Relaxed structures from a DFT study of an O vacancy near the interface of amorphous SiO2 on amorphous InGaZnO4 (model 2)

They can include metastable forms and reference structures, such as a clean host or a free molecule. Learned potentials proposed many of the starting structures, and made any amorphous part.

A reaction's end (Ga20HIn20O149Si35Zn20, charge +1), relaxed in r2SCAN:
245
Lattice="11 0 0 0 11 0 0 0 26.7144" pbc="T T T"
In 0.02 8.995 0.021
O 6.912 1.399 0.13
O 3.481 9.029 0.125
Zn 8.988 1.042 0.168
O 6.928 3.954 0.457
H 6.436 4.799 0.452
Zn 10.688 3.386 0.638
O 6.714 6.771 0.674
O 6.706 9.361 1.007
O 9.711 10.448 0.975
Zn 5.911 0.114 1.113
Ga 2.507 10.492 1.1
Zn 2.665 7.526 1.228
O 9.738 7.67 1.176
O 9.401 2.311 1.683
Zn 2.294 2.529 1.749
O 4.012 6.233 1.667
O 4.186 0.012 1.81
O 1.407 9.137 1.805
O 0.944 4.033 2.041
O 9.016 5.26 1.998
O 1.568 0.822 2.123
Zn 10.757 6.413 2.277
In 8.52 9.167 2.251
Zn 10.504 0.705 2.45
In 5.743 6.712 2.609
In 7.922 3.41 2.651
O 3.546 3.324 2.893
O 1.521 6.793 2.891
In 2.897 5.241 3.199
O 6.577 1.972 3.321
O 7.511 7.636 3.438
Ga 4.522 10.242 3.494
O 8.92 10.784 3.522
O 6.763 5.069 3.625
Ga 1.601 8.548 3.636
O 3.506 8.73 3.704
O 6.334 10.185 3.749
Ga 8.521 5.96 3.775
In 0.124 3.62 3.903
Zn 4.788 2.384 4.005
O 0.129 1.62 4.217
Zn 1.879 0.799 4.271
O 10.125 6.671 4.333
Ga 7.329 0.656 4.439
O 9.157 4.047 4.379
O 4.459 6.274 4.406
O 3.825 0.626 4.494
O 0.892 9.992 4.605
O 1.588 4.659 5.088
Zn 6.885 8.684 5.127
Zn 10.048 0.065 5.158
Ga 5.741 5.147 5.325
Ga 3.707 7.72 5.461
O 1.776 7.764 5.524
O 8.615 1.355 5.627
O 4.557 3.657 5.551
O 5.023 9.023 5.949
In 0.228 6.351 6.135
O 6.644 6.746 6.112
O 8.328 9.573 6.084
O 6.167 0.97 6.221
Ga 2.784 3.625 6.162
O 2.345 1.814 6.272
In 9.027 3.255 6.424
O 7.033 4.227 6.402
In 4.289 0.087 6.524
Ga 1.079 9.488 6.462
O 10.983 10.986 6.918
O 3.972 6.678 7.023
O 9.539 5.324 7.063
Zn 7.86 0.399 7.296
Zn 6.159 2.689 7.284
Ga 7.733 5.81 7.316
O 2.687 9.874 7.255
Ga 0.881 1.498 7.422
O 10.898 3.05 7.397
O 10.862 8.324 7.43
Zn 5.559 7.758 7.494
Ga 9.04 8.847 7.589
O 2.82 4.13 7.914
O 8.048 2.276 8.13
O 1.061 6.098 8.183
O 8.199 7.403 8.348
Ga 2.97 5.979 8.377
O 4.411 0.632 8.588
Zn 0.049 4.488 8.719
O 8.365 10.137 8.781
Zn 3.339 2.514 8.885
O 5.406 3.072 9.009
O 5.414 8.76 9.049
O 1.662 1.451 9.089
O 7.198 5.242 9.057
Ga 0.657 7.827 9.233
In 3.527 9.725 9.184
O 2.569 7.749 9.542
Ga 8.602 2.703 9.82
O 4.183 5.78 9.812
Ga 8.709 6.18 9.822
Ga 5.66 4.658 9.924
O 0.503 9.588 10.032
Zn 9.821 10.576 10.032
O 9.498 4.388 10.147
O 9.968 1.512 10.156
O 10.317 7.086 10.231
In 7.007 8.951 10.335
In 5.276 1.353 10.439
Ga 0.696 1.994 10.536
O 1.043 3.825 10.823
O 3.689 2.652 10.856
O 7.358 2.159 11.105
Ga 3.713 7.094 11.145
O 3.486 10.605 11.068
O 7.88 7.125 11.189
O 6.089 10.642 11.332
O 8.721 9.748 11.53
Ga 2.74 3.929 11.67
O 5.929 4.757 11.751
In 1.562 10.124 11.754
Zn 10.577 4.67 11.935
O 5.317 7.891 11.875
O 0.912 1.116 12.12
O 3.004 5.694 12.247
In 9.662 7.958 12.258
O 2.713 8.278 12.28
In 7.633 0.407 12.47
Zn 6.946 3.406 12.676
O 10.79 6.311 12.841
In 6.7 6.425 12.797
In 4.396 9.671 12.782
Zn 1.479 7.047 13.173
O 0.303 9.081 13.309
O 2.595 3.431 13.438
O 6.225 1.859 13.51
O 10.348 3.471 13.634
O 8.092 4.745 13.557
O 8.181 7.6 13.849
O 2.443 10.5 13.816
O 8.989 0.737 13.886
In 0.965 2.11 13.924
O 5.628 10.504 14.205
In 3.48 5.077 14.287
O 5.288 6.229 14.429
Si 1.136 9.864 14.502
Si 9.186 4.112 14.608
Si 5.646 1.02 14.782
O 0.176 0.085 15.029
O 2.174 6.505 15.075
Si 9.529 0.006 15.188
O 4.183 1.574 15.223
Si 8.176 8.125 15.382
O 8.982 9.512 15.379
O 8.32 3.062 15.496
O 4.026 8.242 15.627
Si 5.308 7.254 15.724
O 1.676 2.509 15.76
O 9.874 5.046 15.765
O 6.604 8.176 15.802
O 1.434 8.913 15.768
O 6.61 1.191 16.093
Si 2.521 7.762 16.058
Si 3.204 2.434 16.158
O 3.919 4.007 16.206
O 9.196 0.814 16.542
O 8.85 7.241 16.537
Si 7.996 1.895 16.562
O 5.12 6.249 16.983
Si 9.429 5.854 17.102
Si 4.7 4.771 17.473
O 2.551 7.476 17.635
O 3.224 1.93 17.68
O 5.979 3.941 17.919
O 8.313 5.082 17.985
O 7.99 2.451 18.087
O 10.615 6.198 18.15
O 0.774 0.797 18.38
Si 7.445 3.878 18.609
O 3.724 4.841 18.731
Si 2.052 1.772 18.775
O 1.456 3.207 19.225
Si 2.587 7.91 19.194
O 9.881 9.76 19.204
O 2.982 9.459 19.408
Si 10.857 0.052 19.507
Si 10.884 6.543 19.717
O 1.152 7.531 19.809
O 2.895 1.075 19.977
O 3.666 7.068 20.038
O 7.39 3.989 20.233
Si 3.84 5.484 20.222
O 9.903 1.127 20.282
O 9.701 7.415 20.431
O 0.151 5.133 20.501
Si 9.296 8.982 20.549
Si 2.543 10.589 20.493
Si 1.298 3.983 20.637
O 0.944 10.509 20.594
O 5.28 5.342 20.897
O 7.697 9.03 20.9
O 2.677 4.74 21.062
Si 6.47 4.447 21.498
Si 9.366 0.588 21.722
O 1.014 2.807 21.72
O 7.742 0.53 21.824
O 9.801 9.979 21.786
O 3.158 10.412 21.95
Si 7.224 9.998 22.144
O 5.757 3.155 22.173
O 5.635 9.84 22.254
O 7.221 5.277 22.67
O 10.008 1.526 22.868
Si 4.373 10.53 22.975
Si 0.471 2.194 23.102
O 4.82 1.026 23.38
O 8.71 7.342 23.448
Si 5.194 2.567 23.542
O 9.61 4.897 23.511
O 7.822 9.728 23.641
Si 8.289 5.806 23.789
O 1.319 1.094 23.967
O 3.836 3.291 24.117
O 0.565 3.409 24.154
O 0.959 5.966 24.233
O 3.877 9.835 24.334
Si 8.814 8.681 24.37
Si 10.869 4.798 24.503
O 6.35 2.808 24.694
O 3.217 7.286 24.796
O 10.272 9.129 24.814
Si 2.047 6.328 25.375
Si 3.967 8.612 25.363
O 5.542 8.243 25.469
Si 1.11 1.171 25.59
Si 3.316 3.425 25.641
O 8.084 8.295 25.803
O 2.72 4.9 25.899
O 10.679 1.733 26.1
O 10.441 4.802 26.077
O 2.234 2.299 26.192
O 1.474 10.737 26.244
Si 6.178 2.746 26.296
O 4.599 3.008 26.601
In 8.692 6.024 26.626
O 1.3 7.113 26.575
Si 6.674 8.194 26.583

A reaction's end (Ga20HIn20O149Si35Zn20, charge +1), relaxed in r2SCAN:
245
Lattice="11 0 0 0 11 0 0 0 26.7144" pbc="T T T"
In 0 9.062 0.117
O 6.993 1.567 0.201
O 3.504 9.02 0.152
Zn 9.041 1.198 0.278
In 8.567 6.023 0.377
O 7.337 4.104 0.482
Zn 10.714 3.553 0.657
O 6.847 9.514 0.728
O 6.668 6.893 0.752
Zn 5.912 0.208 0.922
O 9.721 10.548 1.012
Ga 2.559 10.513 1.119
Zn 2.631 7.534 1.243
O 9.656 7.791 1.303
O 3.932 6.222 1.694
O 4.263 0.027 1.761
O 9.526 2.436 1.821
Zn 2.355 2.543 1.758
O 1.428 9.176 1.82
O 1.021 4.064 2.037
O 1.645 0.834 2.174
O 9.147 5.331 2.253
In 8.397 9.29 2.291
Zn 10.576 0.729 2.48
In 7.888 3.462 2.619
In 5.677 6.65 2.63
Zn 10.662 6.681 2.552
O 3.556 3.334 2.957
O 1.486 6.857 2.962
In 2.811 5.231 3.207
O 6.61 2.014 3.375
O 7.449 7.64 3.438
Ga 4.597 10.264 3.445
O 8.954 10.842 3.552
O 6.74 5.066 3.659
Ga 1.67 8.609 3.664
O 3.569 8.751 3.68
O 6.415 10.194 3.679
In 0.032 3.616 3.815
Zn 4.82 2.398 4.03
Ga 8.453 5.979 3.971
O 0.166 1.641 4.245
Zn 1.932 0.841 4.301
O 4.423 6.245 4.424
O 3.89 0.615 4.48
Ga 7.369 0.692 4.46
O 9.132 4.08 4.472
O 10.02 6.799 4.516
O 0.942 10.023 4.628
O 1.528 4.646 5.076
Zn 6.905 8.687 5.113
Zn 10.092 0.093 5.173
Ga 5.705 5.129 5.363
Ga 3.732 7.712 5.469
O 1.813 7.775 5.55
O 4.546 3.635 5.598
O 8.655 1.358 5.671
O 5.059 9.008 5.934
Ga 2.746 3.613 6.135
O 6.686 6.722 6.084
O 8.332 9.569 6.083
O 6.202 0.947 6.206
In 0.242 6.337 6.178
O 2.349 1.791 6.253
O 7.022 4.216 6.422
In 4.324 0.064 6.506
In 9.05 3.252 6.474
Ga 1.101 9.477 6.475
O 10.995 10.963 6.938
O 4.024 6.653 7.025
O 9.546 5.309 7.141
O 2.719 9.865 7.244
Zn 7.886 0.388 7.305
Zn 6.163 2.666 7.281
Ga 7.733 5.786 7.329
Ga 0.895 1.478 7.419
O 10.917 3.029 7.446
O 10.877 8.308 7.437
Zn 5.611 7.747 7.476
Ga 9.053 8.829 7.573
O 2.8 4.11 7.893
O 8.041 2.265 8.149
O 1.084 6.087 8.194
O 8.187 7.402 8.35
Ga 2.991 5.954 8.357
O 4.44 0.617 8.565
Zn 0.098 4.463 8.766
O 8.381 10.118 8.774
Zn 3.353 2.499 8.857
O 5.401 3.054 9.003
O 5.433 8.745 9.025
O 1.69 1.411 9.077
O 7.189 5.237 9.067
Ga 0.67 7.81 9.232
In 3.554 9.711 9.164
O 2.587 7.744 9.53
Ga 8.602 2.688 9.834
O 4.167 5.739 9.807
Ga 8.719 6.157 9.81
Ga 5.655 4.634 9.92
O 0.504 9.567 10.018
Zn 9.828 10.561 10.027
O 9.971 1.495 10.146
O 9.487 4.371 10.165
O 10.33 7.056 10.224
In 7.035 8.927 10.294
In 5.268 1.331 10.433
Ga 0.704 1.972 10.501
O 3.674 2.625 10.837
O 1.037 3.812 10.775
O 3.495 10.591 11.043
O 7.35 2.138 11.107
Ga 3.698 7.071 11.12
O 7.883 7.104 11.171
O 6.091 10.606 11.295
O 8.726 9.722 11.516
Ga 2.733 3.912 11.638
O 5.897 4.723 11.748
In 1.571 10.106 11.723
O 5.306 7.854 11.84
Zn 10.569 4.66 11.913
O 0.913 1.092 12.082
O 2.972 5.679 12.22
In 9.656 7.931 12.243
O 2.708 8.258 12.262
In 7.614 0.375 12.441
Zn 6.915 3.373 12.677
In 4.396 9.629 12.739
O 10.782 6.289 12.844
In 6.684 6.399 12.761
Zn 1.462 7.046 13.167
O 0.309 9.048 13.281
O 2.571 3.413 13.407
O 6.149 1.82 13.468
O 8.076 4.729 13.517
O 10.338 3.457 13.59
O 8.988 0.711 13.83
O 8.16 7.563 13.82
O 2.447 10.481 13.776
In 0.941 2.087 13.874
In 3.45 5.071 14.247
O 5.604 10.452 14.171
O 5.267 6.213 14.392
Si 1.143 9.846 14.463
Si 9.17 4.086 14.559
Si 5.595 0.967 14.742
O 0.172 0.061 14.971
O 2.17 6.502 15.085
Si 9.532 10.965 15.122
O 4.142 1.5 15.245
Si 8.167 8.091 15.348
O 8.975 9.476 15.316
O 8.289 3.004 15.392
O 4.028 8.237 15.606
O 1.62 2.448 15.721
Si 5.294 7.226 15.693
O 1.435 8.916 15.742
O 9.842 4.99 15.751
O 6.603 8.128 15.796
O 6.598 1.116 16.019
Si 2.523 7.773 16.05
Si 3.144 2.393 16.128
O 3.857 3.966 16.124
O 9.197 0.769 16.473
Si 7.985 1.829 16.45
O 8.871 7.223 16.497
O 5.073 6.206 16.936
Si 9.378 5.814 17.072
Si 4.619 4.729 17.396
O 2.548 7.557 17.638
O 3.135 1.964 17.676
O 5.877 3.86 17.83
O 8.196 5.051 17.879
O 7.963 2.396 17.958
O 10.521 6.138 18.175
O 0.724 0.775 18.441
Si 7.369 3.796 18.458
O 3.578 4.827 18.605
Si 1.995 1.774 18.797
Si 2.557 7.93 19.211
O 1.349 3.174 19.288
O 9.857 9.778 19.309
O 2.978 9.456 19.532
Si 10.843 0.057 19.609
Si 10.83 6.543 19.719
O 1.101 7.532 19.772
O 2.878 1.095 19.979
O 3.621 7.028 20.009
O 7.332 3.77 20.069
Si 3.753 5.434 20.104
O 9.905 1.126 20.416
O 0.098 5.156 20.54
O 9.664 7.419 20.455
O 5.223 5.184 20.646
Si 9.278 8.982 20.641
Si 2.549 10.631 20.572
Si 1.226 3.992 20.677
O 0.951 10.531 20.686
O 2.634 4.728 21.02
O 7.684 9.048 21.011
Si 6.472 4.416 21.267
O 0.955 2.902 21.842
Si 9.4 0.569 21.86
O 9.809 9.951 21.898
O 7.779 0.524 22.003
O 7.383 5.52 22.004
O 3.189 10.574 22.032
O 5.903 3.297 22.279
O 5.63 9.905 22.343
Si 7.223 10.001 22.269
O 10.05 1.489 23.012
Si 4.408 10.669 23.062
Si 0.447 2.288 23.234
Si 8.209 5.906 23.313
O 8.87 7.381 23.294
O 4.936 1.146 23.458
O 9.466 4.909 23.474
Si 5.341 2.69 23.647
O 7.776 9.639 23.772
O 1.412 1.283 24.079
O 3.978 3.415 24.206
O 0.386 3.505 24.29
O 0.802 6.037 24.309
Si 8.849 8.591 24.381
O 3.912 9.961 24.421
Si 10.666 4.905 24.539
H 7.329 5.752 24.493
O 6.502 2.96 24.77
O 3.096 7.406 24.755
O 10.233 9.124 24.922
Si 1.97 6.411 25.378
O 5.514 8.21 25.419
Si 3.947 8.658 25.363
Si 1.246 1.311 25.706
Si 3.481 3.592 25.737
O 8.088 7.884 25.7
O 2.706 5.007 25.877
O 10.083 4.952 26.078
O 10.83 1.871 26.27
O 2.435 2.4 26.287
O 1.55 10.832 26.28
Si 6.413 3.037 26.398
Si 6.684 8.199 26.499
O 1.244 7.168 26.608
O 4.804 3.323 26.684

A reaction's end (Ga20HIn20O149Si35Zn20, charge +1), relaxed in r2SCAN:
245
Lattice="11 0 0 0 11 0 0 0 26.7144" pbc="T T T"
O 6.905 1.223 0.013
O 1.284 6.948 0.035
O 7.185 3.792 0.128
O 3.524 9.053 0.135
In 10.982 9.074 0.082
Zn 8.936 1.032 0.157
Zn 10.614 3.529 0.502
O 6.87 6.67 0.603
H 8.299 3.151 0.86
O 6.863 9.296 0.961
O 9.762 10.595 1.048
Zn 5.912 10.96 1.009
Ga 2.572 10.505 1.103
Zn 2.724 7.595 1.305
O 8.999 2.663 1.421
O 9.864 7.914 1.412
Zn 2.3 2.592 1.707
O 4.067 6.288 1.679
Zn 10.932 6.347 1.716
O 0.934 4.031 1.811
O 1.458 9.162 1.8
O 4.254 10.992 1.812
O 1.694 0.841 2.124
In 8.57 9.238 2.368
Zn 10.718 0.573 2.457
O 9.472 5.218 2.458
In 5.877 6.611 2.53
O 3.494 3.38 2.93
O 1.459 6.771 2.923
In 8.048 3.454 3.179
In 2.971 5.338 3.26
O 7.515 7.677 3.423
O 6.61 2.031 3.464
Ga 4.537 10.246 3.515
Ga 1.54 8.546 3.648
O 8.935 10.895 3.564
In 0.129 3.858 3.743
O 6.901 5.146 3.715
O 3.468 8.758 3.702
O 6.358 10.197 3.75
Ga 8.711 6.197 3.862
O 0.118 1.786 3.995
Zn 4.777 2.427 4.004
Zn 1.895 0.919 4.296
O 4.539 6.331 4.393
Ga 7.319 0.649 4.54
O 3.86 0.657 4.498
O 0.889 10.075 4.562
O 9.324 4.113 4.715
O 9.902 7.067 4.879
Zn 10.111 0.268 5.128
O 1.596 4.728 5.062
Zn 6.888 8.674 5.136
Ga 5.771 5.201 5.371
Ga 3.701 7.761 5.436
O 4.558 3.719 5.533
O 1.765 7.822 5.536
O 8.634 1.434 5.676
O 5.016 9.049 5.934
Ga 2.774 3.669 6.123
O 8.239 9.642 6.136
O 2.283 1.868 6.186
O 6.656 6.781 6.162
O 6.192 0.978 6.251
In 0.209 6.388 6.281
O 7.048 4.252 6.442
Ga 1.07 9.526 6.431
In 4.323 0.08 6.518
In 9.102 3.272 6.627
O 10.996 0.048 6.874
O 3.967 6.696 6.99
O 2.67 9.941 7.244
Zn 7.886 0.406 7.332
Zn 6.19 2.705 7.303
O 9.553 5.322 7.363
Ga 7.742 5.836 7.359
Ga 0.928 1.511 7.451
Zn 5.546 7.782 7.496
O 10.885 8.39 7.491
O 10.956 3.054 7.569
Ga 9.043 8.863 7.569
O 2.845 4.133 7.886
O 8.043 2.267 8.209
O 1.101 6.118 8.231
Ga 2.998 5.98 8.355
O 8.181 7.46 8.393
O 4.427 0.651 8.572
O 8.402 10.148 8.805
Zn 3.373 2.536 8.874
Zn 0.093 4.517 8.862
O 5.419 3.072 9.023
O 5.409 8.792 9.037
O 1.725 1.409 9.101
O 7.187 5.273 9.09
In 3.52 9.759 9.169
Ga 0.679 7.863 9.259
O 2.597 7.788 9.54
O 4.188 5.78 9.792
Ga 8.74 6.169 9.816
Ga 8.61 2.692 9.896
Ga 5.664 4.657 9.936
O 0.521 9.606 10.059
Zn 9.833 10.574 10.069
O 9.986 1.506 10.188
O 10.353 7.067 10.24
O 9.463 4.378 10.251
In 7.054 8.93 10.274
In 5.27 1.334 10.448
Ga 0.722 1.982 10.515
O 3.689 2.654 10.849
O 1.036 3.828 10.786
O 7.345 2.13 11.142
Ga 3.715 7.097 11.116
O 3.509 10.627 11.062
O 7.902 7.115 11.186
O 6.101 10.605 11.303
O 8.732 9.726 11.543
Ga 2.73 3.928 11.649
O 5.894 4.734 11.769
O 5.323 7.858 11.847
In 1.591 10.13 11.762
Zn 10.551 4.653 11.963
O 0.942 1.119 12.105
O 2.99 5.694 12.214
In 9.668 7.937 12.26
O 2.729 8.278 12.268
In 7.614 0.363 12.474
Zn 6.91 3.378 12.691
In 4.428 9.639 12.733
In 6.702 6.409 12.767
O 10.792 6.294 12.861
Zn 1.483 7.042 13.143
O 0.319 9.057 13.299
O 2.576 3.426 13.418
O 6.17 1.825 13.503
O 8.082 4.719 13.535
O 10.341 3.438 13.62
O 8.171 7.566 13.841
O 2.455 10.486 13.809
O 8.99 0.713 13.864
In 0.962 2.09 13.907
In 3.49 5.068 14.241
O 5.636 10.452 14.181
O 5.291 6.216 14.408
Si 1.151 9.844 14.488
Si 9.168 4.072 14.579
Si 5.618 0.963 14.767
O 0.181 0.059 15.005
O 2.184 6.489 15.039
Si 9.54 10.969 15.153
O 4.159 1.491 15.25
O 8.984 9.48 15.348
O 8.29 3.007 15.434
Si 8.176 8.095 15.367
O 4.035 8.22 15.634
Si 5.311 7.223 15.714
O 1.652 2.45 15.752
O 9.85 4.99 15.751
O 6.612 8.135 15.818
O 1.444 8.898 15.758
Si 2.523 7.737 16.029
O 6.607 1.112 16.058
Si 3.179 2.386 16.149
O 3.892 3.959 16.14
O 9.207 0.772 16.508
Si 7.991 1.83 16.493
O 8.88 7.223 16.515
O 5.11 6.196 16.956
Si 9.389 5.809 17.07
Si 4.647 4.723 17.414
O 2.52 7.423 17.6
O 3.193 1.933 17.692
O 5.897 3.855 17.875
O 8.211 5.053 17.889
O 7.975 2.399 18.004
O 10.549 6.108 18.159
O 0.761 0.749 18.377
Si 7.392 3.809 18.494
O 3.608 4.815 18.625
Si 2.031 1.729 18.788
Si 2.541 7.877 19.147
O 9.843 9.738 19.207
O 1.399 3.136 19.272
O 2.942 9.424 19.356
Si 10.836 0.017 19.503
Si 10.845 6.506 19.701
O 1.099 7.513 19.756
O 2.873 1.017 19.99
O 3.605 7.028 20.001
O 7.37 3.841 20.112
Si 3.772 5.439 20.115
O 9.903 1.106 20.289
O 9.671 7.384 20.424
O 0.134 5.118 20.512
Si 2.513 10.52 20.478
Si 9.275 8.954 20.553
O 0.916 10.453 20.586
Si 1.263 3.955 20.657
O 5.255 5.263 20.666
O 7.681 9 20.913
O 2.666 4.697 21.025
Si 6.441 4.41 21.299
Si 9.349 0.57 21.721
O 7.724 0.509 21.815
O 0.981 2.842 21.801
O 9.779 9.959 21.793
O 3.123 10.252 21.927
O 5.756 3.222 22.149
O 7.295 5.426 22.223
O 5.633 9.801 22.246
Si 7.218 9.979 22.151
O 9.962 1.513 22.88
Si 4.344 10.47 22.931
O 4.693 1.022 23.185
Si 0.399 2.218 23.159
O 9.682 5.01 23.248
Si 8.334 5.905 23.336
O 8.839 7.435 23.276
Si 5.163 2.522 23.456
O 7.813 9.723 23.659
O 1.266 1.137 24.018
O 3.854 3.276 24.101
O 0.39 3.422 24.233
Si 8.873 8.694 24.329
O 3.947 9.79 24.334
O 0.936 5.948 24.361
Si 10.742 4.864 24.459
O 6.346 2.618 24.576
O 10.285 9.219 24.841
O 3.181 7.276 24.913
Si 4.022 8.585 25.397
Si 2.055 6.262 25.491
O 5.59 8.184 25.532
Si 1.116 1.195 25.646
Si 3.397 3.383 25.649
O 8.168 8.103 25.688
In 7.816 5.458 25.794
O 2.782 4.847 25.927
O 9.999 4.883 25.922
O 10.704 1.773 26.218
O 2.29 2.281 26.195
Si 6.264 2.638 26.197
O 1.476 10.747 26.269
O 4.695 2.949 26.563
Si 6.82 8.117 26.565

A reaction's end (Ga20HIn20O149Si35Zn20, charge +1), relaxed in HSE06:
245
Lattice="11 0 0 0 11 0 0 0 26.7144" pbc="T T T"
O 3.5 9.025 0.121
In 0.001 9.054 0.111
O 6.97 1.552 0.184
Zn 9.036 1.181 0.253
In 8.567 6.016 0.379
O 7.329 4.088 0.487
Zn 10.697 3.546 0.67
O 6.681 6.879 0.748
O 6.857 9.489 0.716
Zn 5.894 0.169 0.87
O 9.726 10.534 0.999
Ga 2.554 10.522 1.111
Zn 2.649 7.543 1.227
O 9.664 7.785 1.296
O 3.95 6.242 1.717
O 4.265 0.003 1.755
O 9.494 2.413 1.792
Zn 2.343 2.563 1.764
O 1.437 9.178 1.808
O 0.995 4.062 2.058
O 1.656 0.841 2.171
O 9.143 5.327 2.243
In 8.412 9.279 2.274
Zn 10.571 0.739 2.466
Zn 10.678 6.669 2.541
In 7.899 3.453 2.62
In 5.7 6.64 2.631
O 3.538 3.353 2.974
O 1.501 6.864 2.958
In 2.831 5.254 3.218
O 6.618 2.034 3.399
O 7.458 7.64 3.428
Ga 4.595 10.276 3.45
O 8.947 10.823 3.539
O 6.757 5.071 3.662
Ga 1.685 8.615 3.657
O 3.572 8.765 3.695
O 6.406 10.198 3.695
In 0.064 3.621 3.856
Zn 4.815 2.409 4.035
Ga 8.468 5.972 3.954
O 0.16 1.643 4.223
Zn 1.929 0.84 4.306
Ga 7.37 0.686 4.448
O 4.44 6.257 4.427
O 3.894 0.618 4.498
O 9.149 4.068 4.454
O 10.033 6.777 4.505
O 0.95 10.019 4.625
O 1.541 4.664 5.08
Zn 6.91 8.69 5.111
Zn 10.094 0.093 5.163
Ga 5.722 5.136 5.362
Ga 3.737 7.718 5.472
O 1.817 7.786 5.547
O 4.556 3.659 5.596
O 8.648 1.347 5.66
O 5.065 9.006 5.944
Ga 2.761 3.633 6.139
O 6.683 6.712 6.098
O 8.338 9.562 6.09
O 6.2 0.947 6.223
O 2.333 1.826 6.239
In 0.252 6.366 6.17
In 9.033 3.238 6.448
O 7.039 4.214 6.421
In 4.345 0.05 6.517
Ga 1.116 9.491 6.475
O 0.018 10.977 6.922
O 4.003 6.674 7.035
O 9.556 5.306 7.118
Zn 7.886 0.381 7.301
Zn 6.172 2.671 7.292
Ga 7.745 5.781 7.33
O 2.731 9.874 7.253
Ga 0.896 1.501 7.412
O 10.889 3.027 7.413
O 10.887 8.326 7.439
Zn 5.601 7.74 7.486
Ga 9.059 8.827 7.577
O 2.814 4.13 7.89
O 8.048 2.266 8.148
O 1.071 6.097 8.183
O 8.206 7.391 8.333
Ga 2.978 5.967 8.366
O 4.431 0.619 8.574
Zn 10.989 4.509 8.68
O 8.384 10.108 8.777
Zn 3.338 2.526 8.879
O 5.405 3.066 9.012
O 5.441 8.754 9.032
O 1.669 1.458 9.077
O 7.175 5.26 9.064
Ga 0.659 7.821 9.241
In 3.564 9.705 9.17
O 2.571 7.746 9.535
Ga 8.602 2.688 9.834
O 4.161 5.755 9.813
Ga 8.696 6.18 9.819
Ga 5.647 4.651 9.922
O 0.49 9.57 10.039
Zn 9.816 10.566 10.042
O 9.477 4.383 10.143
O 9.966 1.501 10.163
O 10.308 7.075 10.221
In 7.025 8.955 10.303
In 5.275 1.349 10.415
Ga 0.694 1.98 10.519
O 1.037 3.793 10.848
O 3.698 2.64 10.853
O 3.473 10.561 11.044
O 7.351 2.144 11.11
Ga 3.679 7.064 11.14
O 7.858 7.129 11.174
O 6.082 10.632 11.28
O 8.701 9.728 11.524
Ga 2.73 3.894 11.676
O 5.921 4.743 11.744
In 1.558 10.101 11.733
Zn 10.57 4.662 11.92
O 5.279 7.858 11.859
O 0.916 1.09 12.095
O 2.979 5.664 12.241
In 9.632 7.941 12.248
O 2.686 8.248 12.268
In 7.591 0.385 12.444
Zn 6.905 3.381 12.685
In 4.367 9.623 12.737
O 10.759 6.306 12.826
In 6.666 6.414 12.766
Zn 1.437 7.053 13.189
O 0.295 9.045 13.286
O 2.583 3.413 13.446
O 6.152 1.819 13.476
O 10.329 3.444 13.601
O 8.065 4.713 13.557
O 8.139 7.561 13.824
O 2.428 10.469 13.777
O 8.938 0.648 13.86
In 0.942 2.096 13.878
O 5.57 10.458 14.151
In 3.44 5.084 14.266
O 5.257 6.216 14.402
Si 1.126 9.843 14.466
Si 9.165 4.061 14.578
Si 5.585 0.962 14.739
O 0.151 0.05 14.973
O 2.164 6.51 15.091
Si 9.517 10.923 15.143
O 4.145 1.51 15.247
O 8.307 2.967 15.414
Si 8.154 8.064 15.359
O 9.003 9.422 15.352
O 4.021 8.235 15.616
O 1.62 2.424 15.724
Si 5.285 7.227 15.701
O 1.429 8.916 15.743
O 9.849 4.96 15.764
O 6.59 8.132 15.799
O 6.589 1.089 16.014
Si 3.142 2.393 16.13
O 3.842 3.971 16.133
Si 2.517 7.779 16.055
O 9.174 0.72 16.493
Si 7.974 1.789 16.457
O 8.819 7.162 16.5
O 5.064 6.205 16.94
Si 9.38 5.781 17.082
Si 4.623 4.726 17.396
O 2.542 7.56 17.64
O 3.14 1.967 17.677
O 5.893 3.863 17.794
O 8.236 4.996 17.913
O 7.936 2.35 17.965
O 10.526 6.149 18.166
O 0.738 0.78 18.443
Si 7.366 3.759 18.456
O 3.608 4.817 18.623
Si 2.007 1.774 18.799
Si 2.562 7.928 19.21
O 1.365 3.17 19.298
O 9.874 9.785 19.297
O 2.986 9.45 19.53
Si 10.858 0.059 19.605
Si 10.836 6.546 19.708
O 1.112 7.525 19.771
O 2.894 1.088 19.971
O 3.631 7.029 20.002
O 7.29 3.73 20.061
Si 3.762 5.438 20.114
O 9.919 1.126 20.407
O 9.676 7.429 20.439
O 0.099 5.157 20.523
Si 9.29 8.989 20.622
Si 2.562 10.628 20.564
Si 1.23 4.001 20.676
O 5.22 5.194 20.682
O 0.964 10.533 20.68
O 2.63 4.744 21.02
O 7.698 9.057 20.988
Si 6.471 4.406 21.265
Si 9.412 0.569 21.846
O 0.954 2.924 21.849
O 9.818 9.953 21.88
O 7.796 0.525 21.99
O 7.419 5.501 21.963
O 3.207 10.571 22.02
Si 7.243 10.003 22.25
O 5.912 3.298 22.288
O 5.651 9.914 22.319
O 10.06 1.487 22.999
Si 4.429 10.666 23.043
Si 0.443 2.299 23.232
Si 8.196 5.91 23.291
O 8.865 7.379 23.273
O 4.948 1.141 23.452
O 9.444 4.917 23.502
Si 5.345 2.685 23.647
O 7.788 9.635 23.753
O 1.412 1.302 24.077
O 3.982 3.405 24.2
O 0.359 3.506 24.291
O 0.796 6.03 24.31
H 7.273 5.774 24.436
Si 8.847 8.578 24.368
O 3.945 9.948 24.397
Si 10.654 4.908 24.549
O 3.093 7.409 24.727
O 6.499 2.958 24.772
O 10.225 9.101 24.927
Si 3.95 8.651 25.342
Si 1.974 6.413 25.359
O 5.509 8.184 25.423
Si 1.249 1.328 25.702
Si 3.485 3.598 25.724
O 8.08 7.863 25.679
O 2.725 5.019 25.855
O 10.081 4.96 26.088
O 10.835 1.873 26.268
O 2.431 2.422 26.282
O 1.56 10.852 26.271
Si 6.406 3.029 26.398
Si 6.688 8.177 26.488
O 1.262 7.172 26.592
O 4.801 3.327 26.676
